Relaxed structures from a DFT study of gaseous CHF2CF2CHF2; name: 1,1,2,2,3,3-hexafluoropropane

They can include metastable forms and fragments. An ion may have rearranged or come apart. Learned potentials proposed many of the starting structures.

The neutral form of the molecule with SMILES FC(F)C(F)(F)C(F)F (3 C, 6 F and 2 H atoms, singlet), relaxed in ωB97X-D3(BJ):
11
pbc="F F F"
F -1.316 0.794 -1.212
C -1.291 0.194 0.007
F -2.317 -0.676 0.08
C 0.035 -0.574 0.144
F 0.104 -1.067 1.4
F 0.059 -1.605 -0.727
C 1.26 0.313 -0.135
F 2.38 -0.369 0.176
F 1.186 1.412 0.661
H -1.397 0.952 0.786
H 1.299 0.626 -1.18

The cation of the molecule with SMILES FC(F)C(F)(F)C(F)F (3 C, 6 F and 2 H atoms, charge +1, doublet), relaxed in ωB97X-D3(BJ):
11
pbc="F F F"
F -1.492 -0.007 1.457
C -1.354 -0.594 0.329
F -2.347 -0.453 -0.468
C 0.064 0.521 -0.63
F -0.007 0.06 -1.831
F -0.388 1.717 -0.506
C 1.368 0.175 0.156
F 1.5 -1.157 0.157
F 1.25 0.636 1.397
H -0.808 -1.545 0.306
H 2.213 0.648 -0.366

The anion of the molecule with SMILES FC(F)C(F)(F)C(F)F (3 C, 6 F and 2 H atoms, charge -1, doublet), relaxed in ωB97X-D3(BJ):
11
pbc="F F F"
F -1.347 0.62 -1.38
C -1.132 0.159 -0.11
F -2.232 -0.585 0.226
C 0.109 -0.75 -0.133
F 0.083 -1.542 1.002
F 0.041 -1.642 -1.177
C 1.334 0.078 -0.18
F 2.48 -0.622 -0.316
F 0.295 2.204 1.181
H -0.96 1.011 0.574
H 1.331 1.069 0.313

The neutral form of the molecule with SMILES F[C](C(F)F)C(F)F (3 C, 5 F and 2 H atoms, doublet), relaxed in ωB97X-D3(BJ):
10
pbc="F F F"
F 0.38 -1.172 1.377
C 0.065 -0.215 0.513
C -1.324 -0.271 -0.02
F -1.7 0.973 -0.424
F -1.397 -1.084 -1.12
C 1.197 0.488 -0.151
F 1.981 -0.401 -0.831
F 1.993 1.081 0.781
H -2.032 -0.645 0.724
H 0.837 1.246 -0.85

The cation of the molecule with SMILES F[C](C(F)F)C(F)F (3 C, 5 F and 2 H atoms, charge +1, singlet), relaxed in ωB97X-D3(BJ):
10
pbc="F F F"
F -0.234 -1.353 -1.175
C -0.072 -0.433 -0.364
C -1.316 0.181 0.298
F -0.979 0.409 1.575
F -2.324 -0.676 0.202
C 1.358 0.057 -0.083
F 1.288 1.394 -0.171
F 2.178 -0.45 -0.993
H -1.543 1.128 -0.223
H 1.643 -0.257 0.935

The anion of the molecule with SMILES F[C](C(F)F)C(F)F (3 C, 5 F and 2 H atoms, charge -1, singlet), relaxed in ωB97X-D3(BJ):
10
pbc="F F F"
F -0.412 -1.267 1.351
C -0.289 -0.062 0.599
C -1.126 -0.128 -0.576
F -1.33 1.117 -1.156
F -0.645 -0.888 -1.721
C 1.074 0.378 0.454
F 2.036 -0.6 0.074
F 1.65 0.868 1.638
H -2.093 -0.593 -0.37
H 1.136 1.173 -0.294

The neutral form of the molecule with SMILES F[C](F)C(F)(F)C(F)F (3 C, 6 F and 1 H atoms, doublet), relaxed in ωB97X-D3(BJ):
10
pbc="F F F"
F 1.771 -1.002 0.854
C 1.477 -0.17 -0.127
F 1.614 -0.735 -1.311
C 0.198 0.63 0.065
F 0.119 1.548 -0.924
F 0.276 1.271 1.253
C -1.125 -0.165 0.059
F -1.261 -0.8 -1.125
F -1.098 -1.089 1.043
H -1.972 0.512 0.212

The cation of the molecule with SMILES F[C](F)C(F)(F)C(F)F (3 C, 6 F and 1 H atoms, charge +1, singlet), relaxed in ωB97X-D3(BJ):
10
pbc="F F F"
F 1.914 -0.841 0.858
C 1.318 -0.359 -0.112
F 1.669 -0.741 -1.235
C 0.14 0.659 0.068
F 0.217 1.521 -0.935
F 0.32 1.25 1.241
C -1.19 -0.153 0.045
F -1.308 -0.698 -1.173
F -1.042 -1.133 0.959
H -2.039 0.495 0.285

The anion of the molecule with SMILES F[C](F)C(F)(F)C(F)F (3 C, 6 F and 1 H atoms, charge -1, singlet), relaxed in ωB97X-D3(BJ):
10
pbc="F F F"
F -0.696 1.83 0.606
C -1.32 0.682 -0.021
F -2.342 0.356 0.91
C -0.271 -0.396 0.206
F -0.736 -1.615 -0.208
F 0.125 -0.594 1.527
C 1.019 -0.069 -0.561
F 0.849 -0.225 -1.901
F 2.032 -0.923 -0.201
H 1.339 0.954 -0.358
